Relaxed structures: Fm-3m Na2O(111) on R-3m Sb2Te3(0001)

4 cells of Na2O(111) on 3 of Sb2Te3(0001), with [1-10] along [10-10]; the film is strained by −4.0% and −4.0% in the plane and +3.2% along its normal. The learned potential PET-MAD placed the film on the substrate, for up to three pairs of terminations. DFT then relaxed up to 6 Å on each side of the interface, with the rest of the substrate held and the rest of the film rigid, and the same atoms of each slab alone.

The interface (48 Na, 24 O, 18 Sb and 27 Te atoms), relaxed in r2SCAN+rVV10:
117
Lattice="0 7.4168 0 -6.4231 -3.7084 0 0 0 64" pbc="T T F"
Te -4.277 0 7.47
Te -6.418 3.709 7.47
Te -2.136 3.709 7.47
Sb -4.278 -2.469 9.161
Sb -6.419 1.239 9.161
Sb -2.137 1.239 9.161
Te -6.421 -1.234 11.133
Te -2.139 -1.234 11.133
Te -4.28 2.474 11.133
Sb -4.282 0 13.101
Sb 0 0 13.101
Sb -2.141 3.708 13.101
Te -4.282 -2.472 14.802
Te -2.141 1.236 14.802
Te 0 4.944 14.802
Te -2.141 -1.236 17.831
Te -4.282 2.472 17.831
Te 0 2.472 17.831
Sb -4.282 0 19.532
Sb 0 0 19.532
Sb -2.141 3.708 19.532
Te -4.282 -2.472 21.506
Te -2.141 1.236 21.506
Te 0 4.944 21.506
Sb -2.141 -1.236 23.48
Sb -4.282 2.472 23.48
Sb 0 2.472 23.48
Te -4.282 0 25.181
Te 0 0 25.181
Te -2.141 3.708 25.181
Te -4.282 -2.472 28.21
Te -2.141 1.236 28.21
Te 0 4.944 28.21
Sb -2.141 -1.236 29.911
Sb -4.282 2.472 29.911
Sb 0 2.472 29.911
Te -4.281 0.01 31.904
Te -6.415 3.702 31.903
Te -2.152 3.703 31.904
Sb -4.286 -2.456 33.85
Sb -2.123 1.229 33.855
Sb -0.012 4.928 33.855
Te -4.285 2.474 35.493
Te -2.145 -1.237 35.589
Te -0.004 2.472 35.607
Na -4.277 -1.301 38.459
Na -1.083 0.544 38.458
Na -1.086 4.273 38.458
Na -4.288 2.406 38.57
O -3.217 0.549 39.439
O -0.008 2.407 39.409
O -3.216 4.265 39.439
O -0.011 6.116 39.438
Na -5.368 0.539 40.221
Na -2.133 2.406 40.224
Na -5.368 4.274 40.222
Na -2.147 6.116 40.225
Na -3.22 0.551 41.837
Na -0.008 2.406 41.844
Na -3.22 4.261 41.836
Na -0.007 6.115 41.836
O -5.361 0.55 42.686
O -2.148 2.406 42.686
O -5.361 4.262 42.686
O -2.149 6.114 42.69
Na -4.288 -1.303 43.516
Na -1.079 0.55 43.517
Na -4.291 2.406 43.514
Na -1.08 4.261 43.517
Na -5.362 0.551 45.118
Na -2.15 2.406 45.118
Na -5.362 4.26 45.118
Na -2.15 6.114 45.118
O -4.292 -1.302 45.952
O -1.08 0.552 45.952
O -4.292 2.406 45.952
O -1.08 4.26 45.952
Na -3.221 0.552 46.78
Na -0.01 2.407 46.78
Na -3.221 4.261 46.78
Na -0.01 6.115 46.78
Na -4.291 -1.303 48.372
Na -1.08 0.551 48.372
Na -4.291 2.405 48.372
Na -1.08 4.26 48.372
O -3.221 0.552 49.206
O -0.009 2.406 49.206
O -3.221 4.261 49.206
O -0.009 6.115 49.206
Na -5.363 0.552 50.034
Na -2.151 2.407 50.034
Na -5.363 4.261 50.034
Na -2.151 6.115 50.034
Na -3.221 0.551 51.626
Na -0.009 2.405 51.626
Na -3.221 4.26 51.626
Na -0.009 6.114 51.626
O -5.359 0.551 52.449
O -2.147 2.405 52.449
O -5.359 4.26 52.449
O -2.147 6.114 52.449
Na -4.293 -1.304 53.274
Na -1.081 0.55 53.274
Na -4.293 2.405 53.274
Na -1.081 4.259 53.274
Na -5.357 0.552 54.859
Na -2.145 2.407 54.859
Na -5.357 4.261 54.859
Na -2.145 6.115 54.859
O -4.287 -1.301 55.697
O -1.075 0.553 55.697
O -4.287 2.408 55.697
O -1.075 4.262 55.697
Na -3.218 0.551 56.568
Na -0.007 2.405 56.568
Na -3.218 4.259 56.568
Na -0.007 6.113 56.568

The strained slab of Fm-3m Na2O(111) alone (48 Na and 24 O atoms), relaxed in r2SCAN+rVV10:
72
Lattice="0 7.4168 0 -6.4231 -3.7084 0 0 0 32" pbc="T T F"
Na -4.293 -1.304 6.986
Na -1.082 0.55 6.986
Na -4.293 2.404 6.986
Na -1.082 4.258 6.986
O -3.223 0.55 7.856
O -0.011 2.404 7.856
O -3.223 4.258 7.856
O -0.011 6.112 7.856
Na -5.364 0.55 8.685
Na -2.153 2.404 8.685
Na -5.364 4.258 8.685
Na -2.153 6.112 8.685
Na -3.224 0.549 10.28
Na -0.012 2.404 10.28
Na -3.224 4.258 10.28
Na -0.012 6.112 10.28
O -5.365 0.549 11.115
O -2.153 2.404 11.115
O -5.365 4.258 11.115
O -2.153 6.112 11.115
Na -4.295 -1.305 11.948
Na -1.083 0.549 11.948
Na -4.295 2.404 11.948
Na -1.083 4.258 11.948
Na -5.365 0.549 13.535
Na -2.154 2.404 13.535
Na -5.365 4.258 13.535
Na -2.154 6.112 13.535
O -4.295 -1.304 14.37
O -1.084 0.55 14.37
O -4.295 2.404 14.37
O -1.084 4.258 14.37
Na -3.225 0.55 15.197
Na -0.013 2.405 15.197
Na -3.225 4.259 15.197
Na -0.013 6.113 15.197
Na -4.295 -1.305 16.789
Na -1.083 0.549 16.789
Na -4.295 2.404 16.789
Na -1.083 4.258 16.789
O -3.224 0.55 17.623
O -0.013 2.404 17.623
O -3.224 4.258 17.623
O -0.013 6.113 17.623
Na -5.366 0.55 18.451
Na -2.154 2.405 18.451
Na -5.366 4.259 18.451
Na -2.154 6.113 18.451
Na -3.224 0.549 20.043
Na -0.013 2.404 20.043
Na -3.224 4.258 20.043
Na -0.013 6.112 20.043
O -5.363 0.549 20.867
O -2.151 2.403 20.867
O -5.363 4.258 20.867
O -2.151 6.112 20.867
Na -4.296 -1.306 21.692
Na -1.085 0.548 21.692
Na -4.296 2.403 21.692
Na -1.085 4.257 21.692
Na -5.36 0.55 23.276
Na -2.148 2.405 23.276
Na -5.36 4.259 23.276
Na -2.148 6.113 23.276
O -4.29 -1.303 24.114
O -1.079 0.551 24.114
O -4.29 2.406 24.114
O -1.079 4.26 24.114
Na -3.222 0.548 24.985
Na -0.01 2.403 24.985
Na -3.222 4.257 24.985
Na -0.01 6.111 24.985
